Relaxed surfaces of GePb2SnTe4 (Cm)

Miller indices refer to the conventional cell with roughly a = 8.0 Å, b = 4.5 Å, c = 15.0 Å, beta = 101.4°. A slab's termination, or an adsorbate's site, needn't be the most stable one. Unless it was free, the lattice is the bulk crystal's, which may come from another functional.

A (11-3) slab (4 Ge, 8 Pb, 4 Sn and 16 Te atoms), relaxed in r2SCAN with the first 16 atoms held:
32
Lattice="4.5879 0 0 0.0814 17.9412 0 0 0 24.3384" pbc="T T F"
Te 4.481 13.565 10.409
Te 4.446 4.443 10.519
Te 4.463 8.907 10.532
Sn 2.361 6.696 10.647
Pb 2.376 11.254 10.592
Pb 2.352 2.127 10.713
Ge 2.583 15.724 10.73
Te 4.532 17.734 10.651
Te 2.304 15.802 13.608
Te 2.269 6.68 13.718
Te 2.286 11.144 13.731
Sn 0.184 8.932 13.846
Pb 0.199 13.49 13.791
Ge 0.325 0.019 13.929
Te 2.274 2.029 13.85
Pb 0.175 4.363 13.912
Sn 0.151 4.45 7.55
Pb 0.115 9.042 7.487
Te 2.147 11.356 7.469
Te 2.143 2.195 7.556
Te 2.151 6.676 7.57
Pb 0.193 17.838 7.602
Ge 0.383 13.531 7.673
Te 2.248 15.549 7.766
Ge 2.685 2.145 16.638
Te 4.559 0.076 16.744
Sn 2.546 11.186 16.733
Pb 2.566 15.715 16.675
Pb 2.475 6.614 16.792
Te 4.543 8.918 16.888
Te 4.581 13.387 16.919
Te 4.495 4.224 16.985

A (010) slab (5 Ge, 10 Pb, 5 Sn and 20 Te atoms), relaxed in r2SCAN:
40
Lattice="8.0138 0 0 -2.9355 14.7039 0 0 0 23.3587" pbc="T T F"
Te -0.052 5.648 7.216
Te 5.289 9.317 7.186
Te 2.738 1.765 7.294
Sn 2.243 7.312 7.33
Pb -0.418 11.111 7.34
Pb 5.074 3.541 7.362
Te 2.505 13.23 7.351
Ge 4.692 14.673 7.608
Ge 3.868 0.124 9.226
Sn 6.508 7.449 9.223
Te 3.897 5.681 9.305
Pb 3.819 11.11 9.348
Pb 1.226 3.648 9.374
Te 1.186 9.295 9.373
Te -1.551 13.182 9.368
Te 6.606 1.807 9.488
Te 2.715 1.814 11.679
Pb 4.965 3.667 11.679
Te -0.044 5.685 11.679
Sn 2.242 7.353 11.679
Te 5.262 9.302 11.679
Pb -0.475 11.161 11.679
Te 2.506 13.107 11.679
Ge 4.546 14.701 11.679
Te 6.606 1.807 13.871
Pb 1.226 3.648 13.985
Te 1.186 9.295 13.986
Pb 3.819 11.11 14.01
Te -1.551 13.182 13.991
Ge 3.868 0.124 14.133
Te 3.897 5.681 14.053
Sn 6.508 7.449 14.136
Ge 4.692 14.673 15.751
Pb 5.074 3.541 15.997
Sn 2.243 7.312 16.028
Pb -0.418 11.111 16.019
Te 2.505 13.23 16.008
Te 2.738 1.765 16.065
Te -0.052 5.648 16.143
Te 5.289 9.317 16.173

A (11-3) slab (8 Ge, 16 Pb, 8 Sn and 32 Te atoms), relaxed in r2SCAN with the first 16 atoms held:
64
Lattice="9.1759 0 0 0.0814 17.9412 0 0 0 27.2161" pbc="T T F"
Te 2.304 15.802 13.608
Te 6.892 15.802 13.608
Te 2.269 6.68 13.718
Te 6.857 6.68 13.718
Te 2.286 11.144 13.731
Te 6.874 11.144 13.731
Sn 0.184 8.932 13.846
Sn 4.772 8.932 13.846
Pb 0.199 13.49 13.791
Pb 4.787 13.49 13.791
Ge 0.325 0.019 13.929
Ge 4.913 0.019 13.929
Te 2.274 2.029 13.85
Te 6.861 2.029 13.85
Pb 0.175 4.363 13.912
Pb 4.763 4.363 13.912
Te 6.753 2.184 7.129
Te 2.074 2.144 7.252
Te 6.694 6.604 7.276
Te 2.12 6.747 7.269
Te 2.132 11.31 7.256
Sn 4.697 4.354 7.423
Pb 4.428 8.719 7.4
Pb 0.058 8.955 7.396
Te 6.682 15.459 7.417
Pb 9.163 17.911 7.438
Sn 9.071 4.216 7.456
Te 2.293 15.425 7.477
Pb 4.714 17.853 7.479
Ge 0.382 13.424 7.576
Ge 4.481 13.72 7.692
Ge 7.105 15.584 10.188
Sn 6.901 6.651 10.324
Te 9.068 13.507 10.318
Pb 2.29 2.072 10.381
Te 4.435 4.395 10.354
Te 9.014 4.41 10.374
Sn 2.303 6.61 10.438
Te 4.461 8.865 10.406
Te 9.03 8.896 10.423
Pb 2.364 11.205 10.359
Te 4.455 13.582 10.416
Te 9.072 17.653 10.412
Ge 2.511 15.717 10.531
Te 4.499 17.719 10.483
Pb 6.931 11.184 10.642
Pb 6.875 2.039 10.785
Te 0.089 0.048 16.633
Ge 2.697 2.153 16.598
Te 4.606 0.096 16.666
Sn 2.623 11.198 16.707
Pb 2.524 15.826 16.678
Pb 7.217 15.779 16.657
Pb 2.408 6.462 16.808
Pb 7.149 6.568 16.776
Te 4.636 8.965 16.766
Te 9.165 8.956 16.788
Sn 7.103 11.193 16.766
Te 4.659 13.389 16.831
Te 9.2 13.387 16.834
Te 4.543 4.237 16.919
Te 0.069 4.336 16.922
Ge 7.126 2.091 17.593
Te 7.216 1.741 19.986

A (101) slab (4 Ge, 8 Pb, 4 Sn and 16 Te atoms), relaxed in r2SCAN with the first 16 atoms held:
32
Lattice="4.4693 0 0 0 18.3329 0 0 0 24.4745" pbc="T T F"
Te 2.235 2.673 10.424
Te 2.235 11.671 10.51
Te 2.235 16.236 10.527
Pb 0 0.477 10.617
Te 2.235 6.916 10.634
Pb 0 9.473 10.72
Sn 0 14.133 10.671
Ge 0 5.091 10.837
Te 0 5.067 13.638
Te 0 0.296 13.741
Te 0 14.064 13.723
Pb 2.235 2.87 13.831
Te 0 9.309 13.848
Pb 2.235 11.866 13.934
Sn 2.235 16.526 13.885
Ge 2.235 7.484 14.051
Te 0 0.413 7.475
Sn 2.235 11.944 7.545
Pb 2.235 16.676 7.47
Pb 2.235 7.278 7.58
Te 0 9.37 7.577
Te 0 13.94 7.599
Ge 2.235 2.946 7.715
Te 0 4.694 7.801
Sn 0 0.558 16.744
Pb 0 5.2 16.7
Ge 0 9.705 16.651
Te 2.235 7.335 16.822
Pb 0 14.243 16.802
Te 2.235 16.346 16.941
Te 2.235 2.574 16.96
Te 2.235 11.474 17.004

A (201) slab (3 Ge, 6 Pb, 3 Sn and 12 Te atoms), relaxed in r2SCAN with the first 8 atoms held:
24
Lattice="4.4693 0 0 2.2347 16.2605 0 0 0 24.4071" pbc="T T F"
Ge 4.469 3.674 10.833
Te 2.235 5.503 10.995
Pb 4.469 7.992 11.585
Te 2.235 10.188 11.813
Sn 4.469 12.57 12.458
Te 2.235 14.66 12.732
Pb 2.235 0.904 13.329
Te 4.469 3.096 13.574
Ge 2.235 2.133 7.483
Te 4.469 3.825 7.647
Pb 2.235 6.474 8.084
Te 4.469 8.56 8.309
Sn 2.235 10.936 8.896
Te 4.469 12.964 9.225
Pb 2.235 15.366 9.72
Te 2.235 1.328 10.112
Ge 2.235 5.483 14.476
Te 4.469 7.259 14.657
Pb 2.235 9.828 14.949
Te 4.469 11.873 15.421
Sn 2.235 14.411 15.797
Te 2.235 0.047 16.333
Pb 4.469 2.863 16.679
Te 2.235 4.859 17.131
